Relaxed structures: BiOCl on SbI3

In the stack, the two sheets are strained by up to about 3% to share a cell.

The stack (Bi30Cl30I30O30Sb10), relaxed in r2SCAN+rVV10:
130
Lattice="12.5349 0 0 6.2674 18.4306 0 0 0 26.3638" pbc="T T F"
I 4.163 2.438 6.967
I 8.361 2.415 6.972
I 12.523 2.481 6.961
I 2.107 6.125 6.968
I 10.426 6.119 6.979
I 6.269 6.171 6.971
I 4.167 9.797 6.978
I 8.372 9.801 6.983
I 12.533 9.859 6.974
I 6.276 13.539 6.968
I 10.433 13.482 6.978
I 14.642 13.487 6.98
I 8.368 17.169 6.971
I 12.539 17.225 6.962
I 16.705 17.162 6.973
Sb 8.364 0.006 8.77
Sb 2.102 3.684 8.761
Sb 10.444 3.684 8.784
Sb 4.168 7.375 8.777
Sb 8.362 7.37 8.792
Sb 10.437 11.059 8.787
Sb 14.635 11.06 8.788
Sb 8.357 14.741 8.778
Sb 16.703 14.749 8.786
Sb 10.441 18.424 8.761
I 2.101 1.271 10.549
I 6.275 1.189 10.574
I 10.429 1.261 10.589
I 4.152 4.927 10.566
I 8.368 4.944 10.595
I 12.513 4.895 10.57
I 6.261 8.569 10.623
I 10.425 8.637 10.608
I 14.62 8.619 10.573
I 8.372 12.328 10.611
I 12.547 12.259 10.598
I 16.707 12.31 10.602
I 6.276 15.966 10.589
I 10.45 16.018 10.555
I 14.655 15.992 10.591
Cl 2.189 0.768 14.139
Cl 5.944 2.036 14.118
Cl 9.713 3.245 14.089
Cl 13.497 4.463 14.12
Cl 4.715 5.713 14.123
Cl 8.459 6.934 14.092
Cl 12.23 8.153 14.085
Cl 3.461 9.394 14.106
Cl 7.202 10.613 14.083
Cl 10.952 11.84 14.099
Cl 14.712 13.08 14.089
Cl 5.945 14.283 14.101
Cl 9.693 15.515 14.129
Cl 13.451 16.765 14.101
Cl 17.234 17.979 14.087
Bi 8.461 0.786 15.458
Bi 12.216 2.013 15.461
Bi 3.444 3.245 15.463
Bi 7.205 4.474 15.459
Bi 10.959 5.699 15.457
Bi 14.723 6.931 15.459
Bi 5.951 8.158 15.451
Bi 9.708 9.386 15.45
Bi 13.472 10.615 15.455
Bi 4.699 11.842 15.453
Bi 8.459 13.07 15.453
Bi 12.22 14.296 15.459
Bi 15.98 15.525 15.455
Bi 7.203 16.756 15.459
Bi 10.967 17.982 15.463
O 0.306 0.169 16.711
O 6.579 0.171 16.694
O 4.072 1.398 16.713
O 10.338 1.398 16.694
O 1.563 2.628 16.698
O 7.833 2.628 16.709
O 5.325 3.859 16.699
O 11.59 3.855 16.708
O 2.819 5.087 16.712
O 9.089 5.087 16.695
O 6.581 6.315 16.711
O 12.845 6.315 16.693
O 4.071 7.546 16.696
O 10.339 7.542 16.704
O 7.834 8.772 16.693
O 14.098 8.772 16.707
O 5.326 10.002 16.707
O 11.592 9.999 16.689
O 9.083 11.225 16.706
O 15.35 11.229 16.693
O 6.576 12.455 16.695
O 12.844 12.456 16.707
O 10.337 13.682 16.697
O 16.602 13.687 16.707
O 7.828 14.912 16.711
O 14.096 14.915 16.693
O 11.591 16.143 16.711
O 17.856 16.141 16.694
O 9.083 17.368 16.699
O 15.352 17.373 16.705
Bi 2.191 0.785 17.946
Bi 5.951 2.014 17.947
Bi 9.711 3.242 17.948
Bi 13.471 4.472 17.946
Bi 4.698 5.702 17.946
Bi 8.457 6.932 17.945
Bi 12.217 8.157 17.943
Bi 3.446 9.387 17.943
Bi 7.203 10.614 17.944
Bi 10.963 11.84 17.944
Bi 14.726 13.071 17.945
Bi 5.952 14.297 17.945
Bi 9.71 15.526 17.947
Bi 13.473 16.757 17.945
Bi 17.233 17.983 17.947
Cl 8.46 0.784 19.309
Cl 12.216 2.015 19.307
Cl 3.442 3.242 19.306
Cl 7.206 4.469 19.306
Cl 10.968 5.701 19.307
Cl 14.723 6.928 19.307
Cl 5.953 8.159 19.308
Cl 9.714 9.384 19.306
Cl 13.47 10.614 19.306
Cl 4.696 11.842 19.308
Cl 8.457 13.071 19.306
Cl 12.217 14.301 19.306
Cl 15.976 15.53 19.306
Cl 7.203 16.754 19.308
Cl 10.963 17.988 19.306
